Relaxed point defects in Te2Sb2O12Na2FH (Imm2)

Each is one defect in a periodic cell, named by the atoms that it adds and removes. Nearby atoms may have rearranged, and its site needn't be the most stable one. Unless it was free, the lattice is the bulk crystal's, which may come from another functional.

O in place of one Te atom (F4H4Na8O49Sb8Te7, charge +1, atomic moments summing to 0.8 μB), loosely relaxed in r2SCAN:
80
Lattice="-7.1696 7.2586 0 -7.1696 -7.2586 0 -7.1696 0 10.117" pbc="T T T"
Te -7.168 1.748 0.024
O -14.518 -0.042 0.313
O -7.12 -4.832 0.807
O -7.158 -0.067 0.774
O -8.575 -2.298 1.133
O -5.755 -2.335 1.12
O -8.586 4.996 1.132
O -12.954 -2.216 1.151
O -8.566 2.131 1.25
O -5.77 2.154 1.24
O -13.116 2.072 1.497
O -8.304 -5.227 1.569
O -10.736 -3.699 1.697
O -10.767 3.532 1.733
H -7.166 -0.022 2.313
Sb -8.959 3.601 2.502
Sb -5.377 3.627 2.488
Sb -8.962 -3.579 2.566
Sb -12.538 3.661 2.593
H -14.93 0.803 2.662
F -7.167 0.016 3.296
O -7.168 3.641 3.278
O -7.17 -3.482 3.385
F -14.568 0.301 3.403
O -9.461 -2.116 3.736
O -12.212 -2.149 3.766
O -4.903 -2.131 3.784
O -4.989 2.224 3.823
O -9.329 5.075 3.771
O -9.373 -4.966 3.904
O -9.323 2.216 3.881
O -12.127 2.292 3.959
O -10.766 0.043 4.41
O -3.543 0.038 4.362
Na -7.148 -1.633 4.804
Na -14.364 -1.532 4.772
Na -7.143 1.705 4.873
Te -10.831 -1.789 4.994
Te -10.682 5.488 5.02
Te -10.79 -5.431 5.065
Te -10.701 1.829 5.115
Na -14.325 1.884 5.099
O -10.887 -3.604 5.78
O -10.622 3.663 5.826
O -9.377 -1.574 6.182
O -16.46 -1.382 6.242
O -12.108 5.757 6.233
O -12.206 -5.843 6.28
O -12.171 -1.391 6.274
O -16.575 1.524 6.34
O -9.272 1.409 6.364
O -12.073 1.523 6.393
O -7.174 -0.14 6.648
O -14.319 0.113 6.79
H -10.908 -3.657 7.368
Sb -8.94 -0.22 7.45
H -10.627 3.633 7.375
Sb -12.551 7.157 7.504
Sb -16.129 0.047 7.56
Sb -12.521 0.033 7.587
F -10.921 -3.726 8.348
O -17.959 0.029 8.355
O -10.637 0.034 8.393
F -10.616 3.575 8.362
O -8.595 -1.664 8.72
O -13.327 -6.044 8.829
O -12.959 5.701 8.77
O -15.731 -1.366 8.858
O -12.894 -1.376 8.884
O -15.747 1.386 8.94
O -12.908 1.371 8.957
O -14.441 -3.522 9.114
O -7.443 0.711 9.212
O -14.315 3.496 9.351
Na -17.9 -1.976 9.895
Na -10.784 -2.033 9.925
Na -17.898 1.905 9.977
Na -10.87 1.972 9.976
Te -14.35 5.269 9.985
Te -14.331 -1.852 10.052

O in place of one Te atom (F4H4Na8O49Sb8Te7, charge -1, atomic moments summing to 0.8 μB), loosely relaxed in r2SCAN:
80
Lattice="-7.1696 7.2586 0 -7.1696 -7.2586 0 -7.1696 0 10.117" pbc="T T T"
Te -7.164 1.915 0.001
Te -7.208 -1.706 0.084
Te -7.168 5.522 0.1
O -7.358 -4.486 0.444
O -7.11 0.077 0.795
O -14.395 -0.061 0.873
O -8.643 -4.782 0.987
O -12.886 -2.239 1.242
O -5.767 -2.234 1.224
O -5.753 2.198 1.24
O -8.599 4.976 1.245
O -12.594 2.054 1.294
O -8.551 2.158 1.274
O -8.556 -2.025 1.394
O -10.759 -3.611 1.753
O -10.718 3.645 1.763
H -14.351 -0.094 1.975
H -7.139 0.05 2.334
Sb -12.545 -3.637 2.543
Sb -12.52 3.588 2.522
Sb -8.986 -3.566 2.558
Sb -8.946 3.601 2.563
O -7.163 -3.7 3.283
F -14.331 -0.053 3.261
F -7.133 -0.014 3.317
O -7.158 3.595 3.363
O -9.391 -5.058 3.808
O -9.36 2.159 3.842
O -4.976 2.16 3.802
O -12.151 -2.239 3.879
O -12.126 2.214 3.902
O -12.12 4.995 3.865
O -9.326 5.003 3.906
O -9.355 -2.243 3.953
O -10.76 -0.043 4.413
O -3.566 -0.045 4.371
Na -14.341 1.546 4.729
Na -7.121 -1.792 4.809
Na -14.339 -1.592 4.812
Na -7.173 1.632 4.899
Te -10.776 -5.494 5.037
Te -10.8 -1.833 5.118
Te -10.737 1.767 5.083
Te -10.724 5.421 5.09
O -10.846 -3.676 5.832
O -10.678 3.595 5.855
O -12.211 -5.889 6.226
O -16.524 -1.418 6.35
O -12.21 -1.437 6.334
O -12.142 1.442 6.322
O -9.32 1.38 6.274
O -16.537 1.462 6.279
O -12.099 5.722 6.341
O -9.471 -1.558 6.417
O -7.187 -0.325 6.54
O -14.355 0.043 6.852
H -10.859 -3.681 7.364
H -10.672 3.61 7.355
Sb -8.866 -0.074 7.55
Sb -5.499 -0.066 7.526
Sb -12.541 0.027 7.627
Sb -16.169 0.062 7.614
F -10.889 -3.68 8.356
O -18.031 0.148 8.36
O -10.683 0.1 8.394
F -10.654 3.612 8.352
O -7.901 1.406 8.474
O -13.616 -5.95 8.616
O -12.975 -1.387 8.936
O -8.563 -1.414 8.95
O -15.745 1.487 8.919
O -12.939 1.46 8.919
O -12.95 5.845 8.934
O -15.81 -1.284 9.002
O -14.645 -3.536 9.498
O -14.33 3.691 9.457
Na -17.995 -1.942 9.942
Na -10.729 1.995 9.94
Na -10.704 -1.975 9.963
Na -17.916 1.957 9.955

O in place of one Te atom (F4H4Na8O49Sb8Te7, charge -3, atomic moments summing to 0.9 μB), loosely relaxed in r2SCAN:
80
Lattice="-7.1696 7.2586 0 -7.1696 -7.2586 0 -7.1696 0 10.117" pbc="T T T"
Te -7.155 1.856 0.022
Te -7.296 5.477 0.081
O -6.23 -5.378 0.192
O -7.183 0.01 0.752
O -14.691 -0.12 0.85
O -8.789 4.905 1.141
O -8.62 -5.039 1.285
O -5.818 -2.263 1.253
O -13.082 -2.185 1.317
O -8.589 -2.102 1.303
O -8.597 2.164 1.259
O -5.876 2.144 1.369
O -12.793 1.885 1.465
O -10.896 -3.462 1.765
O -10.85 3.582 1.794
H -14.612 -0.122 1.939
H -7.239 0.007 2.175
Sb -9.068 -3.7 2.448
Sb -9.05 3.607 2.55
Sb -5.467 -3.645 2.593
Sb -5.463 3.642 2.556
F -14.512 -0.094 3.245
F -7.255 -0.013 3.19
O -7.244 -3.672 3.378
O -7.272 3.655 3.36
O -9.493 -2.288 3.835
O -9.403 2.157 3.826
O -9.495 5.053 3.83
O -9.552 -5.024 3.906
O -12.295 -2.209 3.92
O -12.17 2.204 3.914
O -5.123 2.23 3.912
O -5.063 -2.261 3.967
O -10.775 -0.025 4.397
O -3.787 0.004 4.468
Na -7.328 -1.767 4.602
Na -14.497 1.545 4.687
Na -7.221 1.566 4.815
Na -14.428 -1.585 4.851
Te -10.898 -5.443 5.124
Te -10.86 -1.837 5.066
Te -10.753 1.774 5.089
Te -10.802 5.458 5.14
O -10.658 3.601 5.849
O -10.956 -3.632 5.89
O -16.463 -1.36 6.234
O -9.275 1.378 6.24
O -9.45 -1.605 6.28
O -12.203 -1.364 6.334
O -16.618 1.492 6.321
O -12.136 1.492 6.343
O -12.363 -5.765 6.36
O -7.135 -0.512 6.369
O -12.009 5.728 6.532
O -14.349 0.082 6.875
H -10.637 3.622 7.326
H -10.862 -3.565 7.416
Sb -8.797 -0.171 7.431
Sb -5.647 0.028 7.607
Sb -16.195 0.065 7.609
Sb -12.507 0.082 7.665
O -18.055 0.124 8.298
O -10.592 0.094 8.284
O -7.442 0.951 8.281
F -10.536 3.611 8.319
F -10.804 -3.533 8.402
O -8.597 -1.552 8.83
O -15.717 1.517 8.887
O -12.925 1.528 8.923
O -15.883 -1.237 8.998
O -12.876 -1.236 9.033
O -13.005 5.953 9.029
O -14.393 -3.417 9.21
Na -16.045 -4.869 9.286
O -12.458 -5.694 9.436
O -14.29 3.664 9.495
Na -18.054 -1.973 9.931
Na -10.784 -1.787 10.003
Na -17.602 2.114 10.002
Te -14.404 -1.85 10.087

O in place of one Sb atom (F4H4Na8O49Sb7Te8, charge +1, atomic moments summing to 1.7 μB), loosely relaxed in r2SCAN:
80
Lattice="-7.1696 7.2586 0 -7.1696 -7.2586 0 -7.1696 0 10.117" pbc="T T T"
Te -7.28 1.753 0.084
Te -7.182 -1.744 0.153
O -14.342 -0.005 0.705
O -7.677 0.008 0.946
O -8.731 -2.286 1.081
O -8.753 2.277 1.121
O -8.567 -5.06 1.155
O -8.612 5.059 1.174
O -12.987 -2.23 1.27
O -12.943 2.147 1.343
O -5.824 2.051 1.265
O -5.885 -2.095 1.467
O -10.818 -3.722 1.688
O -10.849 3.715 1.724
H -14.367 -0.004 2.178
Sb -9.023 -3.664 2.471
H -7.502 0.003 2.452
Sb -5.417 3.546 2.516
Sb -9.056 3.648 2.497
Sb -12.578 3.613 2.625
F -14.389 -0.009 3.176
O -7.248 -3.634 3.318
O -7.24 3.542 3.259
F -7.35 -0.015 3.429
O -9.425 -2.191 3.738
O -9.529 2.167 3.704
O -9.417 -5.059 3.8
O -12.188 -2.273 3.841
O -9.388 5.073 3.8
O -5.025 2.188 3.899
O -12.177 5.016 3.952
O -12.238 2.264 4.06
O -3.62 -0.009 4.38
O -10.994 -0.018 4.452
Na -14.411 -1.733 4.622
Na -14.433 1.648 4.701
Na -7.175 -1.716 4.932
Na -7.128 1.681 4.885
Te -10.755 -1.819 5.001
Te -10.753 -5.477 5.063
Te -10.711 1.817 5.138
Te -10.729 5.457 5.082
O -10.758 -3.613 5.822
O -10.592 3.662 5.853
O -9.094 1.392 6.066
O -16.422 -1.409 6.237
O -16.416 1.42 6.214
O -12.548 -1.657 6.297
O -9.401 -1.431 6.257
O -12.055 -5.81 6.39
O -14.193 -0.112 6.357
O -12.056 5.787 6.382
O -11.744 1.451 6.668
O -7.063 -0.072 6.773
O -12.966 -0.497 6.909
H -10.772 -3.555 7.405
H -10.638 3.691 7.404
Sb -16.067 0.001 7.546
Sb -8.861 0.069 7.512
Sb -19.643 -0.029 7.643
O -10.645 0.19 8.23
F -10.807 -3.505 8.384
O -17.819 -0.072 8.411
F -10.637 3.734 8.39
O -15.33 -1.398 8.686
O -8.528 -1.406 8.842
O -15.667 1.488 8.757
O -8.377 1.535 8.787
O -12.899 5.806 8.938
O -12.811 -5.858 8.969
O -13.22 0.625 9.035
O -14.222 3.536 9.437
O -14.054 -3.518 9.508
O -12.793 -0.562 9.665
Na -10.664 1.963 9.792
Na -10.687 -1.789 9.913
Na -17.935 2.043 9.933
Na -18.006 -1.957 10.028
Te -14.256 -5.391 10.111
Te -14.341 5.398 10.094

O in place of one Sb atom (F4H4Na8O49Sb7Te8, charge +3, atomic moments summing to 1.7 μB), loosely relaxed in r2SCAN:
80
Lattice="-7.1696 7.2586 0 -7.1696 -7.2586 0 -7.1696 0 10.117" pbc="T T T"
Te -7.14 -5.402 0.004
Te -7.26 -1.787 0.139
Te -7.275 1.813 0.059
O -14.404 0.015 0.713
O -7.568 0.026 0.853
O -8.805 2.269 1.013
O -8.65 5.062 1.127
O -8.599 -4.982 1.152
O -8.77 -2.201 1.155
O -13.031 -2.186 1.261
O -5.85 2.117 1.252
O -12.981 2.155 1.341
O -5.865 -2.069 1.367
O -10.843 -3.652 1.71
O -10.878 3.698 1.708
H -14.425 -0.022 2.236
H -7.426 -0.009 2.448
Sb -9.065 3.642 2.433
Sb -9.068 -3.608 2.532
Sb -5.442 3.612 2.53
Sb -5.438 -3.633 2.607
F -14.448 -0.055 3.219
O -7.275 3.518 3.221
O -7.265 -3.573 3.31
F -7.315 -0.05 3.415
O -9.523 2.081 3.551
O -9.414 -5.065 3.785
O -9.425 5.004 3.783
O -12.272 -2.24 3.868
O -9.5 -2.169 3.856
O -5.043 -2.238 3.936
O -5.006 2.215 3.867
O -12.244 2.267 4.089
O -3.628 -0.025 4.368
O -11.144 0.012 4.605
Na -14.466 -1.784 4.681
Na -14.457 1.621 4.683
Na -7.018 1.655 4.847
Na -7.198 -1.753 4.931
Te -10.752 -5.484 5.046
Te -10.634 1.816 5.012
Te -10.887 -1.849 5.106
Te -10.75 5.441 5.056
O -10.616 3.574 5.837
O -10.766 -3.653 5.858
O -9.032 1.374 5.951
O -16.439 -1.501 6.21
O -16.422 1.396 6.189
O -14.21 -0.125 6.3
O -12.072 -5.825 6.352
O -12.525 -1.76 6.444
O -9.558 -1.396 6.41
O -12.022 5.735 6.413
O -6.999 -0.093 6.713
O -12.976 -0.508 6.92
O -11.511 1.416 7.031
H -10.738 -3.664 7.443
Sb -16.002 -0.053 7.449
Sb -8.759 0.091 7.432
H -10.617 3.721 7.479
Sb -19.583 -0.022 7.628
O -10.745 0.778 7.898
F -10.734 -3.653 8.424
O -17.747 -0.009 8.393
F -10.652 3.742 8.454
O -15.301 1.406 8.574
O -15.361 -1.459 8.672
O -8.603 -1.314 8.84
O -8.48 1.509 8.787
O -12.886 -5.863 8.945
O -12.916 5.842 8.928
O -12.672 -0.631 9.386
O -12.695 0.678 9.41
O -14.254 3.587 9.396
O -14.129 -3.541 9.492
Na -10.668 -2.027 9.98
Na -18.047 1.955 9.998
Na -10.607 2.077 10.014
Na -18.04 -1.885 10.073
Te -14.364 5.443 10.076

O in place of one Sb atom (F4H4Na8O49Sb7Te8, charge -1), loosely relaxed in r2SCAN:
80
Lattice="-7.1696 7.2586 0 -7.1696 -7.2586 0 -7.1696 0 10.117" pbc="T T T"
Te -7.156 -5.424 0.03
Te -7.166 -1.816 0
Te -7.153 5.43 0.032
O -14.253 0.003 0.798
O -7.27 0.001 0.783
O -12.894 -2.225 1.235
O -8.592 -2.2 1.21
O -12.884 2.241 1.213
O -8.588 2.205 1.213
O -8.497 -5.11 1.331
O -5.765 -2.136 1.264
O -5.76 2.138 1.259
O -8.509 5.111 1.322
O -10.734 -3.688 1.713
O -10.733 3.695 1.715
H -14.291 0.002 2.293
H -7.233 0.001 2.297
Sb -8.962 -3.627 2.534
Sb -5.345 -3.582 2.525
Sb -8.96 3.628 2.534
Sb -5.344 3.581 2.528
O -7.152 -3.575 3.316
F -14.296 0.001 3.293
F -7.201 -0.001 3.291
O -7.153 3.576 3.319
O -12.121 -2.252 3.818
O -9.39 -2.218 3.834
O -12.117 2.248 3.805
O -9.394 2.216 3.834
O -9.319 -5.043 3.877
O -4.952 -2.191 3.876
O -4.951 2.183 3.872
O -9.322 5.042 3.879
O -10.77 -0.004 4.366
O -3.542 0 4.378
Na -14.263 -1.733 4.782
Na -14.259 1.735 4.782
Na -7.214 -1.667 4.885
Na -7.223 1.668 4.884
Te -10.716 -5.464 5.078
Te -10.766 -1.79 5.089
Te -10.77 1.785 5.09
Te -10.718 5.466 5.082
O -10.712 -3.665 5.841
O -10.706 3.666 5.841
O -12.249 -1.546 6.242
O -12.264 1.521 6.209
O -12.089 -5.838 6.339
O -9.305 -1.452 6.252
O -16.44 -1.383 6.299
O -16.434 1.39 6.298
O -9.311 1.453 6.256
O -12.098 5.837 6.335
O -14.187 -0.021 6.804
O -7.188 0.004 6.783
H -10.758 -3.654 7.374
O -13.053 -0.024 7.353
H -10.752 3.659 7.363
Sb -9.006 -0.002 7.603
Sb -5.429 -0.001 7.612
Sb -16.254 0.004 7.677
O -10.72 -0.009 8.341
F -10.752 -3.666 8.36
F -10.752 3.673 8.352
O -17.993 -0.004 8.464
O -13.041 1.452 8.844
O -12.944 -5.826 8.909
O -15.749 -1.426 8.875
O -13.006 -1.432 8.884
O -8.511 -1.424 8.931
O -15.774 1.424 8.897
O -8.525 1.418 8.941
O -12.934 5.83 8.918
O -14.37 -3.633 9.463
O -14.348 3.636 9.472
Na -10.857 -1.828 9.723
Na -10.897 1.826 9.688
Na -17.949 -2.011 10.002
Na -17.953 2.01 10.003
Te -14.336 1.817 10.115

O in place of one Sb atom (F4H4Na8O49Sb7Te8, charge -3), loosely relaxed in r2SCAN:
80
Lattice="-7.1696 7.2586 0 -7.1696 -7.2586 0 -7.1696 0 10.117" pbc="T T T"
Te -7.166 -5.427 0.026
Te -7.095 5.409 0.038
Te -7.102 -1.808 0.102
Te -7.229 1.785 0.075
O -14.293 -0.006 0.79
O -7.483 -0.009 0.933
O -8.697 -2.3 1.101
O -8.71 2.282 1.193
O -8.581 5.109 1.204
O -8.534 -5.155 1.311
O -12.927 2.217 1.269
O -12.937 -2.155 1.354
O -5.935 2.114 1.452
O -6.107 -2.085 1.707
O -10.836 3.781 1.732
O -10.816 -3.696 1.762
H -7.38 0.019 2.311
H -14.321 0.051 2.257
Sb -9.003 -3.669 2.495
Sb -9.035 3.702 2.51
Sb -12.597 3.632 2.611
Sb -5.412 3.599 2.585
F -14.329 0.084 3.259
F -7.325 0.067 3.343
O -7.246 3.688 3.346
O -7.251 -3.723 3.427
O -9.476 -2.201 3.728
O -9.452 -5.058 3.83
O -9.439 2.268 3.799
O -9.412 5.188 3.762
O -12.187 -2.23 3.913
O -12.124 2.231 3.85
O -12.22 -4.985 4.021
O -12.17 4.994 4.003
O -10.806 0.043 4.378
O -3.705 0.05 4.415
Na -14.431 -1.625 4.708
Na -7.164 -1.647 4.768
Na -7.24 1.713 4.866
Na -14.177 1.721 4.962
Te -10.743 -5.425 5.136
Te -10.721 -1.741 5.076
Te -10.738 1.845 5.14
Te -10.727 5.519 5.092
O -10.499 3.743 5.812
O -10.689 -3.598 5.887
O -9.097 -1.444 6.078
O -16.448 -1.321 6.236
O -9.175 1.448 6.19
O -16.407 1.46 6.259
O -12.622 -1.69 6.439
O -12.024 1.675 6.389
O -12.079 5.803 6.39
O -12.032 -5.767 6.468
O -14.271 -0.015 6.482
O -7.041 0.02 6.787
O -13.048 -0.703 7.171
H -10.534 3.793 7.197
H -10.669 -3.607 7.393
Sb -8.864 -0.044 7.517
Sb -15.993 0.052 7.605
Sb -19.633 -0.017 7.672
O -10.599 -0.28 8.082
F -10.571 3.782 8.218
F -10.654 -3.617 8.382
O -17.817 -0.061 8.385
Na -11.264 1.735 8.603
O -8.346 -1.472 8.831
O -15.521 -1.401 8.81
O -8.48 1.381 8.882
O -15.852 1.483 8.933
O -12.875 -5.875 8.99
O -13.249 1.148 8.99
O -12.802 5.837 9.012
O -12.724 -1.53 9.372
O -14.317 -3.655 9.502
O -14.198 3.617 9.529
Na -10.592 -1.794 9.785
Na -17.813 -2.048 9.914
Na -17.945 2.038 9.972

O in place of one Sb atom (F4H4Na8O49Sb7Te8, charge +2, atomic moments summing to 2.6 μB), loosely relaxed in r2SCAN:
80
Lattice="-7.1696 7.2586 0 -7.1696 -7.2586 0 -7.1696 0 10.117" pbc="T T T"
Te -7.102 -5.415 0.006
Te -7.277 -1.804 0.145
Te -7.311 1.791 0.113
O -14.372 -0.008 0.72
O -7.651 -0.005 0.866
O -8.597 -5.049 1.135
O -8.822 -2.285 1.065
O -8.833 2.264 1.072
O -8.627 5.028 1.141
O -13.002 -2.213 1.296
O -5.93 -2.044 1.424
O -5.924 2.022 1.358
O -12.969 2.156 1.353
O -10.87 -3.759 1.694
O -10.889 3.746 1.709
H -14.392 -0.002 2.226
Sb -9.073 -3.683 2.471
H -7.473 -0.014 2.477
Sb -9.095 3.651 2.488
Sb -12.61 3.633 2.626
Sb -5.454 3.568 2.551
F -14.416 0.003 3.214
O -7.285 -3.599 3.286
O -7.286 3.547 3.263
F -7.356 -0.023 3.44
O -9.483 -2.186 3.699
O -9.575 2.157 3.665
O -9.431 -5.063 3.811
O -9.427 5.094 3.763
O -12.231 -2.265 3.881
O -5.049 -2.216 3.948
O -5.046 2.208 3.925
O -12.266 2.292 4.075
O -3.654 0.002 4.399
O -11.041 -0.01 4.469
Na -14.454 -1.727 4.648
Na -14.442 1.673 4.721
Na -7.205 -1.737 4.944
Na -7.125 1.689 4.898
Te -10.769 -1.807 5.005
Te -10.767 -5.466 5.079
Te -10.725 1.823 5.135
Te -10.747 5.459 5.066
O -10.761 -3.599 5.831
O -10.587 3.664 5.833
O -9.089 1.392 6.034
O -16.415 -1.416 6.201
O -9.363 -1.436 6.207
O -16.424 1.428 6.225
O -12.555 -1.621 6.349
O -14.2 -0.083 6.343
O -12.049 -5.792 6.423
O -12.019 5.776 6.42
O -11.723 1.467 6.703
O -7.031 -0.072 6.76
O -12.984 -0.467 6.928
H -10.741 -3.589 7.407
H -10.615 3.72 7.399
Sb -16.05 -0.021 7.503
Sb -8.832 0.056 7.471
Sb -19.62 -0.024 7.654
O -10.612 0.16 8.17
F -10.754 -3.569 8.388
O -17.77 -0.03 8.431
F -10.6 3.77 8.381
O -15.284 -1.441 8.627
O -15.387 1.434 8.635
O -8.492 -1.421 8.816
O -8.365 1.517 8.773
O -12.816 -5.873 8.993
O -12.88 5.82 8.962
O -12.766 0.674 9.378
O -14.074 -3.533 9.502
O -12.717 -0.623 9.459
O -14.172 3.528 9.457
Na -10.547 1.972 9.723
Na -10.599 -1.87 9.885
Na -18.063 -1.965 10.05
Na -18.023 2.034 9.987
Te -14.336 5.407 10.104

O in place of one Sb atom (F4H4Na8O49Sb7Te8, charge -2, atomic moments summing to 0.9 μB), loosely relaxed in r2SCAN:
80
Lattice="-7.1696 7.2586 0 -7.1696 -7.2586 0 -7.1696 0 10.117" pbc="T T T"
Te -7.147 -5.438 0.041
Te -7.109 5.386 0.028
Te -7.143 -1.814 0.068
Te -7.224 1.768 0.064
O -14.316 -0.025 0.781
O -7.445 -0.041 0.914
O -8.675 -2.284 1.124
O -8.678 2.223 1.217
O -8.571 5.056 1.205
O -8.517 -5.135 1.319
O -12.941 -2.179 1.343
O -12.918 2.178 1.29
O -5.879 2.095 1.391
O -5.924 -2.116 1.493
O -10.806 3.718 1.721
O -10.8 -3.675 1.766
H -14.34 0.03 2.275
H -7.336 -0.032 2.336
Sb -8.995 -3.655 2.503
Sb -9.018 3.652 2.518
Sb -12.57 3.634 2.586
Sb -5.409 3.572 2.562
F -14.341 0.064 3.272
O -7.228 3.621 3.348
O -7.223 -3.625 3.379
F -7.274 -0.006 3.35
O -9.463 -2.168 3.738
O -9.388 5.162 3.745
O -9.462 2.213 3.806
O -9.396 -5.005 3.882
O -12.2 -2.247 3.911
O -12.143 2.256 3.876
O -12.149 5.029 3.941
O -12.189 -5.012 3.978
O -3.636 0.063 4.377
O -10.981 0.018 4.509
Na -14.425 -1.678 4.709
Na -7.161 -1.671 4.882
Na -14.2 1.728 4.949
Na -7.231 1.667 4.88
Te -10.737 -5.425 5.127
Te -10.754 -1.778 5.054
Te -10.711 5.53 5.056
Te -10.766 1.875 5.176
O -10.461 3.773 5.801
O -10.748 -3.583 5.885
O -9.264 -1.447 6.169
O -16.427 -1.289 6.206
O -9.207 1.423 6.2
O -16.408 1.477 6.283
O -12.086 5.828 6.334
O -12.058 -5.792 6.425
O -12.513 -1.652 6.409
O -12.05 1.815 6.444
O -14.21 -0.125 6.483
O -7.094 -0.029 6.795
O -12.898 -0.522 7.047
H -10.507 3.844 7.211
H -10.72 -3.578 7.446
Sb -16.026 0.045 7.612
Sb -8.911 -0.017 7.58
Sb -19.666 -0.03 7.657
F -10.546 3.855 8.223
O -10.616 -0.167 8.254
F -10.696 -3.599 8.425
O -17.845 -0.07 8.364
Na -11.305 1.86 8.682
O -8.375 -1.492 8.834
O -15.574 -1.423 8.804
O -8.45 1.438 8.874
O -15.867 1.46 8.943
O -12.869 -5.885 8.987
O -13.278 1.089 8.955
O -12.821 5.817 8.994
O -12.816 -1.477 9.17
O -14.261 -3.644 9.513
O -14.195 3.588 9.504
Na -10.655 -1.763 9.86
Na -17.839 -2.013 9.955
Na -17.943 2 9.99

O in place of one Sb atom (F4H4Na8O49Sb7Te8, charge -4, atomic moments summing to 0.9 μB), loosely relaxed in r2SCAN:
80
Lattice="-7.1696 7.2586 0 -7.1696 -7.2586 0 -7.1696 0 10.117" pbc="T T T"
Te -7.185 -5.417 0.011
Te -7.095 5.433 0.038
Te -7.112 -1.799 0.134
Te -7.227 1.81 0.089
O -14.273 0.015 0.8
O -7.482 0.013 0.946
O -8.699 -2.294 1.126
O -12.933 2.258 1.239
O -8.712 2.312 1.202
O -8.585 5.149 1.21
O -8.532 -5.137 1.306
O -12.932 -2.156 1.326
O -5.947 2.159 1.468
O -10.835 3.812 1.727
O -10.808 -3.701 1.759
O -6.139 -2.066 1.753
H -14.297 0.075 2.247
H -7.365 0.067 2.306
Sb -9.009 -3.674 2.527
Sb -9.033 3.745 2.515
Sb -12.561 -3.623 2.625
Sb -12.594 3.635 2.609
F -14.308 0.107 3.254
F -7.294 0.132 3.339
O -7.248 3.729 3.333
O -7.237 -3.752 3.428
O -9.441 -5.121 3.799
O -9.444 -2.229 3.763
O -12.094 2.217 3.799
O -9.389 2.359 3.831
O -9.414 5.205 3.799
O -12.174 -2.228 3.902
O -12.212 -4.997 4.032
O -12.165 4.988 4.006
O -10.577 0.101 4.234
O -3.714 0.028 4.436
Na -14.423 -1.598 4.684
Na -7.129 -1.629 4.669
Na -7.233 1.753 4.884
Na -14.151 1.723 4.977
Te -10.722 -5.433 5.138
Te -10.712 1.796 5.082
Te -10.741 5.504 5.123
Te -10.65 -1.679 5.151
O -10.588 3.712 5.823
O -10.59 -3.695 5.901
O -8.862 -1.416 6.041
O -16.389 1.381 6.243
O -9.186 1.496 6.221
O -16.492 -1.372 6.315
O -12.035 1.534 6.288
O -12.103 5.809 6.405
O -11.977 -5.788 6.498
O -13.003 -1.794 6.534
O -14.355 0.053 6.573
O -6.997 0.154 6.798
H -10.6 3.75 7.17
H -10.627 -3.693 7.293
O -13.248 -0.766 7.253
Sb -8.818 -0.061 7.462
Sb -19.636 -0.001 7.687
Sb -16.056 0.053 7.651
O -10.582 -0.358 7.951
F -10.632 3.732 8.209
F -10.648 -3.664 8.321
O -17.844 -0.067 8.46
Na -11.256 1.646 8.485
O -15.531 -1.39 8.847
O -8.346 -1.441 8.844
O -8.514 1.354 8.894
O -12.88 -5.856 9.002
O -13.231 1.181 9.016
O -15.857 1.487 8.962
O -12.815 5.837 8.998
O -12.716 -1.521 9.435
O -14.347 -3.637 9.495
O -14.241 3.636 9.528
Na -10.569 -1.841 9.674
Na -17.835 -2.121 9.931
Na -17.954 2.061 9.976

Na in place of one F atom (F3H4Na9O48Sb8Te8, charge +2), loosely relaxed in r2SCAN:
80
Lattice="-7.1696 7.2586 0 -7.1696 -7.2586 0 -7.1696 0 10.117" pbc="T T T"
Te -7.178 -1.798 0.019
Te -7.178 1.798 0.021
O -14.297 0.001 0.818
O -7.163 0 0.803
O -8.577 -2.204 1.234
O -5.771 -2.224 1.221
O -12.971 2.175 1.248
O -8.577 2.206 1.233
O -5.771 2.223 1.22
O -8.562 -5.105 1.27
O -12.969 -2.172 1.251
O -8.563 5.106 1.271
H -13.512 -0.001 1.381
O -10.761 -3.623 1.741
O -10.76 3.623 1.739
H -7.177 0 2.358
Sb -12.552 -3.628 2.548
Sb -8.971 -3.615 2.544
Na -1.976 0 2.547
Sb -12.548 3.627 2.55
Sb -8.972 3.615 2.545
O -7.179 -3.621 3.346
F -7.177 -0.001 3.337
O -7.18 3.619 3.347
O -9.364 -5.117 3.805
O -4.969 -2.198 3.84
O -4.968 2.197 3.839
O -9.363 5.116 3.805
O -12.176 -2.207 3.872
O -9.378 -2.223 3.867
O -12.179 2.202 3.87
O -9.377 2.22 3.865
O -10.776 0 4.378
O -3.533 -0.001 4.361
Na -7.179 -1.64 4.889
Na -7.179 1.639 4.889
Te -10.764 -5.45 5.08
Te -10.767 -1.788 5.079
Te -10.767 1.79 5.076
Te -10.764 5.446 5.078
Na -14.306 -2.003 5.282
Na -14.305 2.001 5.282
O -10.746 -3.633 5.808
O -10.746 3.632 5.81
O -12.173 -5.83 6.288
O -16.526 -1.451 6.305
O -12.161 -1.461 6.329
O -9.358 -1.448 6.312
O -9.359 1.448 6.311
O -16.525 1.452 6.307
O -12.159 1.461 6.33
O -12.171 5.831 6.288
O -14.346 0.001 6.785
O -7.183 0 6.803
H -10.741 -3.657 7.367
H -10.74 3.656 7.368
Sb -16.133 0 7.599
Sb -12.559 -0.001 7.599
Sb -8.968 0 7.594
Sb -5.401 0 7.598
F -10.746 -3.677 8.349
F -10.746 3.676 8.349
O -17.941 -0.001 8.374
O -10.759 -0.001 8.393
O -12.957 -5.839 8.925
O -15.74 -1.4 8.925
O -12.962 -1.411 8.915
O -15.739 1.398 8.926
O -12.962 1.408 8.916
O -12.957 5.839 8.924
O -8.581 -1.385 8.964
O -8.582 1.383 8.964
O -14.375 -3.583 9.378
O -14.374 3.582 9.378
Na -10.824 -2.023 9.862
Na -17.888 -1.945 9.947
Na -17.888 1.943 9.947
Na -10.825 2.022 9.861
Te -14.351 -5.325 10.075
Te -14.349 5.324 10.078
